Relaxed structures: Fd-3m HfMo2(110) on C2/c Cu6Sn5(001)

2 cells of HfMo2(110) on 2 of Cu6Sn5(001), with [001] along [010]; the film is strained by +2.7% and −4.0% in the plane and +0.8% along its normal. The learned potential PET-MAD placed the film on the substrate, for up to three pairs of terminations. DFT then relaxed up to 6 Å on each side of the interface, with the rest of the substrate held and the rest of the film rigid, and the same atoms of each slab alone.

The strained slab of Fd-3m HfMo2(110) alone (20 Hf and 40 Mo atoms), relaxed in r2SCAN+rVV10:
60
Lattice="-3.9916 6.0363 0 -9.1285 -6.0363 0 0 0 25.6" pbc="T T F"
Mo -9.377 -4.173 6.909
Mo -7.1 -2.674 6.907
Mo -4.817 -1.156 6.917
Mo -2.527 0.357 6.909
Hf -7.433 0.319 7.003
Hf -10.753 0.381 7.002
Hf -2.868 3.339 7.002
Hf -6.189 3.402 7.003
Mo -9.215 -1.944 8.13
Mo -4.648 1.072 8.127
Mo -8.974 2.649 8.128
Mo -4.407 5.666 8.13
Hf -7.756 -4.152 9.496
Mo -11.376 -1.158 9.496
Hf -6.439 -1.182 9.496
Hf -3.191 -1.133 9.496
Mo -9.093 0.352 9.495
Hf -1.875 1.836 9.496
Mo -6.811 1.861 9.495
Mo -4.529 3.369 9.495
Mo -9.238 -1.909 10.863
Mo -4.674 1.109 10.862
Mo -8.948 2.613 10.863
Mo -4.383 5.631 10.863
Mo -9.381 -4.174 12.19
Mo -7.097 -2.668 12.19
Mo -4.817 -1.156 12.19
Mo -2.533 0.35 12.19
Hf -10.732 0.351 12.19
Hf -7.454 0.353 12.191
Hf -6.168 3.369 12.19
Hf -2.89 3.371 12.191
Mo -9.235 -1.912 13.534
Mo -4.67 1.106 13.534
Mo -8.949 2.616 13.534
Mo -4.385 5.634 13.534
Mo -11.375 -1.159 14.85
Mo -6.81 1.859 14.85
Hf -7.738 -4.176 14.873
Hf -6.456 -1.152 14.869
Hf -3.173 -1.158 14.873
Mo -9.094 0.353 14.851
Hf -1.892 1.866 14.869
Mo -4.529 3.372 14.851
Mo -9.245 -1.891 16.189
Mo -4.681 1.127 16.189
Mo -8.935 2.597 16.188
Mo -4.371 5.615 16.188
Mo -9.375 -4.177 17.549
Mo -4.811 -1.159 17.549
Hf -10.728 0.358 17.494
Hf -7.446 0.354 17.492
Hf -6.164 3.376 17.494
Hf -2.882 3.373 17.492
Mo -7.093 -2.668 17.552
Mo -2.529 0.35 17.552
Mo -9.229 -1.906 18.677
Mo -4.665 1.112 18.677
Mo -8.934 2.615 18.683
Mo -4.37 5.633 18.683

The interface (36 Cu, 20 Hf, 40 Mo and 30 Sn atoms), relaxed in r2SCAN+rVV10:
126
Lattice="-3.9916 6.0363 0 -9.1285 -6.0363 0 0 0 40.32" pbc="T T F"
Sn -7.541 -2.237 6.562
Sn -4.973 3.799 6.562
Sn -10.885 -1.466 6.932
Sn -4.325 -1.466 6.932
Cu -7.281 -4.793 7.021
Cu -4.713 1.244 7.021
Cu -6.665 -0.07 7.821
Cu -4.096 5.966 7.821
Sn -8.858 1.528 7.942
Sn -2.298 1.528 7.942
Cu -8.731 -1.163 8.753
Cu -2.171 -1.163 8.753
Sn -8.456 -3.821 9.165
Cu -10.938 0.039 9.207
Cu -4.378 0.039 9.207
Sn -5.888 2.216 9.165
Cu -10.699 -2.478 9.608
Cu -4.139 -2.478 9.608
Sn -6.489 -1.346 10.179
Sn -3.92 4.69 10.179
Cu -6.002 -3.97 10.486
Cu -3.434 2.066 10.486
Sn -9.513 -0.523 11.3
Sn -2.953 -0.523 11.3
Cu -7.904 -5.226 11.55
Cu -5.335 0.81 11.55
Sn -10.274 -3.86 11.838
Sn -7.706 2.177 11.838
Cu -7.219 -0.469 12.607
Cu -4.651 5.568 12.607
Sn -6.747 -3.115 12.934
Sn -4.179 2.922 12.934
Cu -9.123 -1.909 13.524
Cu -6.555 4.127 13.524
Cu -8.858 -4.449 13.979
Sn -11.409 -0.59 13.979
Sn -4.849 -0.59 13.979
Cu -6.29 1.588 13.979
Cu -8.523 2.826 14.434
Cu -1.963 2.826 14.434
Sn -1.758 0.135 15.039
Sn -8.383 0.208 14.988
Cu -10.589 1.649 15.337
Cu -4.002 1.678 15.285
Sn -8.758 -2.915 16.057
Cu -5.924 0.384 16.215
Sn -6.371 3.047 16.219
Cu -8.49 -5.614 16.399
Sn -3.054 3.842 16.658
Sn -5.611 -2.342 16.763
Cu -7.924 -0.716 17.35
Cu -5.318 5.044 17.543
Sn -3.41 0.659 17.659
Sn -10.119 0.728 18.02
Cu -9.961 -2.138 18.179
Cu -5.687 -0.428 18.485
Sn -9.084 -5.218 18.964
Cu -2.9 2.926 19.044
Cu -5.498 -2.955 19.474
Cu -3.508 -1.355 19.483
Sn -7.087 1.61 19.598
Sn -8.067 -1.609 19.803
Cu -11.29 -1.021 19.966
Cu -4.166 1.258 20.019
Sn -5.139 4.16 20.318
Mo -10.056 -3.465 20.793
Cu -10.02 1.064 20.796
Mo -5.583 -0.697 20.983
Mo -3.099 3.193 21.963
Mo -9.906 -1.268 22.138
Hf -12.587 0.227 22.113
Mo -7.748 0.2 22.121
Hf -2.77 0.218 22.117
Hf -8.025 3.183 22.073
Mo -5.44 1.754 22.167
Hf -7.273 -2.878 22.256
Mo -5.229 3.973 23.329
Mo -10.095 -3.596 23.44
Mo -9.807 0.926 23.429
Mo -5.509 -0.577 23.458
Mo -1.112 0.184 24.746
Hf -3.75 1.732 24.747
Mo -7.949 -4.349 24.786
Mo -5.654 -2.838 24.796
Hf -11.592 -1.317 24.758
Hf -8.311 -1.312 24.795
Mo -3.358 -1.321 24.762
Hf -7.019 1.713 24.771
Mo -10.095 -3.577 26.122
Mo -5.508 -0.556 26.122
Mo -9.804 0.953 26.144
Mo -5.234 3.981 26.11
Hf -7.305 -2.817 27.462
Mo -9.945 -1.305 27.461
Hf -12.582 0.204 27.462
Mo -7.661 0.201 27.462
Hf -2.741 0.201 27.462
Mo -5.381 1.713 27.461
Hf -8.018 3.222 27.462
Mo -3.097 3.219 27.462
Mo -10.082 -3.578 28.794
Mo -5.518 -0.56 28.794
Mo -9.807 0.965 28.784
Mo -5.243 3.983 28.784
Mo -7.922 -4.334 30.132
Mo -5.669 -2.843 30.131
Hf -8.319 -1.282 30.12
Mo -3.357 -1.316 30.132
Mo -1.105 0.175 30.131
Hf -3.755 1.737 30.12
Hf -11.575 -1.32 30.159
Hf -7.011 1.698 30.159
Mo -10.091 -3.554 31.415
Mo -5.526 -0.535 31.415
Mo -9.804 0.966 31.584
Mo -5.24 3.984 31.584
Hf -7.361 -2.719 32.739
Hf -12.611 0.255 32.7
Hf -2.797 0.299 32.739
Hf -8.046 3.273 32.7
Mo -9.936 -1.209 32.806
Mo -7.752 0.234 32.802
Mo -5.372 1.81 32.806
Mo -3.188 3.252 32.802
Mo -10.139 -3.49 33.827
Mo -5.574 -0.471 33.827

The strained slab of Fd-3m HfMo2(110) alone (20 Hf and 40 Mo atoms), relaxed in r2SCAN+rVV10:
60
Lattice="-3.9916 6.0363 0 -9.1285 -6.0363 0 0 0 25.92" pbc="T T F"
Mo -9.072 -3.084 6.519
Mo -4.509 -0.065 6.519
Mo -11.228 -2.344 7.604
Mo -8.887 -0.798 7.615
Mo -6.664 0.674 7.605
Mo -4.322 2.22 7.616
Hf -6.29 -2.306 7.708
Hf -11.554 0.695 7.704
Hf -1.725 0.713 7.708
Hf -6.99 3.713 7.704
Mo -8.733 1.39 8.838
Mo -4.168 4.408 8.838
Mo -9.042 -3.104 9.002
Mo -4.478 -0.086 9.002
Mo -9.191 -5.384 10.287
Mo -6.885 -3.861 10.289
Mo -4.626 -2.366 10.287
Hf -10.541 -0.837 10.263
Hf -7.273 -0.817 10.281
Mo -2.321 -0.843 10.289
Hf -5.977 2.181 10.263
Hf -2.709 2.201 10.281
Mo -9.05 -3.092 11.645
Mo -4.486 -0.074 11.645
Mo -8.759 1.428 11.618
Mo -4.195 4.446 11.618
Mo -11.185 -2.345 12.964
Hf -6.265 -2.345 12.965
Mo -8.905 -0.833 12.964
Hf -11.541 0.676 12.964
Mo -6.62 0.673 12.964
Hf -1.7 0.673 12.965
Mo -4.34 2.185 12.964
Hf -6.977 3.695 12.964
Mo -9.041 -3.106 14.297
Mo -4.477 -0.087 14.297
Mo -8.766 1.438 14.287
Mo -4.202 4.456 14.287
Mo -9.193 -5.389 15.634
Mo -6.881 -3.861 15.635
Mo -4.629 -2.371 15.634
Hf -7.279 -0.809 15.623
Mo -2.317 -0.843 15.635
Hf -2.715 2.209 15.623
Hf -10.535 -0.848 15.662
Hf -5.97 2.171 15.662
Mo -9.05 -3.081 16.918
Mo -4.486 -0.063 16.918
Mo -8.763 1.438 17.087
Mo -4.199 4.456 17.087
Hf -6.321 -2.247 18.242
Hf -11.57 0.727 18.203
Hf -1.756 0.771 18.242
Hf -7.006 3.745 18.203
Mo -11.276 -2.312 18.305
Mo -8.895 -0.736 18.309
Mo -6.712 0.707 18.305
Mo -4.331 2.282 18.309
Mo -9.098 -3.017 19.33
Mo -4.534 0.001 19.33

The interface (36 Cu, 20 Hf, 40 Mo and 30 Sn atoms), relaxed in r2SCAN+rVV10:
126
Lattice="-3.9916 6.0363 0 -9.1285 -6.0363 0 0 0 40.32" pbc="T T F"
Sn -8.723 1.266 6.636
Sn -2.163 1.266 6.636
Cu -8.8 -1.233 7.261
Cu -2.24 -1.233 7.261
Sn -8.371 -3.807 7.481
Sn -5.802 2.23 7.481
Cu -10.925 0.068 7.587
Cu -4.365 0.068 7.587
Cu -10.751 -2.495 7.947
Cu -4.191 -2.495 7.947
Sn -6.494 -1.225 8.366
Sn -3.926 4.811 8.366
Cu -6.026 -3.913 8.911
Cu -3.457 2.123 8.911
Sn -9.562 -0.494 9.719
Sn -3.002 -0.494 9.719
Cu -7.924 -5.193 9.939
Cu -5.356 0.843 9.939
Sn -10.244 -3.877 10.152
Sn -7.675 2.159 10.152
Cu -7.222 -0.478 10.938
Cu -4.653 5.558 10.938
Sn -6.751 -3.068 11.287
Sn -4.183 2.969 11.287
Cu -9.123 -1.909 11.877
Cu -6.555 4.127 11.877
Cu -8.858 -4.449 12.332
Sn -11.409 -0.59 12.332
Sn -4.849 -0.59 12.332
Cu -6.29 1.588 12.332
Cu -8.523 2.826 12.788
Cu -1.963 2.826 12.788
Sn -8.344 0.167 13.378
Sn -1.784 0.167 13.378
Cu -10.594 1.638 13.705
Cu -4.033 1.638 13.705
Sn -8.845 -2.915 14.474
Sn -6.277 3.122 14.474
Cu -8.516 -5.631 14.761
Cu -5.948 0.405 14.761
Sn -5.629 -2.3 15.023
Sn -3.092 3.783 14.977
Cu -7.866 -0.869 15.832
Cu -1.312 -0.813 15.837
Sn -3.571 0.562 16.063
Sn -10.112 0.653 16.17
Cu -3.376 -2.058 16.668
Cu -9.959 -1.946 16.75
Sn -7.031 1.331 17.146
Sn -9.611 -4.538 17.159
Cu -12.137 -0.707 17.176
Cu -5.62 -0.905 17.276
Cu -2.866 2.756 17.354
Cu -5.348 -3.427 17.626
Sn -7.764 -2.107 18.326
Sn -5.05 4.045 18.271
Cu -4.649 1.195 18.361
Cu -7.154 -4.559 18.93
Sn -3.994 -1.844 19.214
Sn -10.798 -1.11 19.455
Cu -9.268 -5.612 19.568
Cu -6.741 -0.115 19.582
Sn -2.528 1.833 19.732
Cu -5.985 2.3 20.047
Sn -8.857 1.562 20.307
Mo -9.069 -3.173 20.605
Cu -4.514 4.498 20.817
Mo -4.447 0.135 20.892
Mo -8.884 -0.829 21.858
Mo -11.248 -2.338 21.985
Hf -6.338 -2.234 21.956
Hf -11.553 0.662 21.956
Mo -6.687 0.752 22.078
Mo -4.318 2.286 22.138
Hf -7.023 3.747 22.106
Hf -1.655 0.651 22.182
Mo -8.811 1.457 23.235
Mo -9.03 -3.089 23.266
Mo -4.5 -0.072 23.418
Mo -4.181 4.46 23.378
Mo -6.92 -3.831 24.639
Hf -10.538 -0.818 24.648
Mo -9.176 -5.334 24.688
Mo -4.676 -2.34 24.681
Hf -7.314 -0.798 24.656
Mo -2.347 -0.823 24.734
Hf -6.017 2.21 24.714
Hf -2.69 2.214 24.717
Mo -9.05 -3.07 26.017
Mo -8.796 1.453 26.022
Mo -4.512 -0.065 26.053
Mo -4.199 4.481 26.065
Mo -11.204 -2.318 27.377
Hf -6.284 -2.318 27.378
Mo -8.924 -0.806 27.377
Hf -11.561 0.703 27.377
Mo -6.64 0.7 27.377
Hf -1.72 0.701 27.378
Mo -4.36 2.212 27.377
Hf -6.997 3.721 27.377
Mo -9.061 -3.079 28.71
Mo -4.497 -0.06 28.71
Mo -8.786 1.465 28.7
Mo -4.222 4.483 28.7
Mo -9.213 -5.362 30.047
Mo -6.901 -3.834 30.048
Mo -4.648 -2.344 30.047
Hf -7.299 -0.782 30.035
Mo -2.337 -0.816 30.048
Hf -2.734 2.236 30.035
Hf -10.554 -0.821 30.075
Hf -5.99 2.197 30.075
Mo -9.07 -3.054 31.33
Mo -4.506 -0.036 31.33
Mo -8.783 1.465 31.5
Mo -4.219 4.483 31.5
Hf -11.59 0.754 32.616
Hf -7.026 3.772 32.616
Mo -11.296 -2.285 32.718
Hf -6.341 -2.22 32.654
Mo -8.915 -0.709 32.721
Mo -6.732 0.734 32.718
Hf -1.776 0.798 32.654
Mo -4.351 2.309 32.721
Mo -9.118 -2.99 33.742
Mo -4.554 0.028 33.742
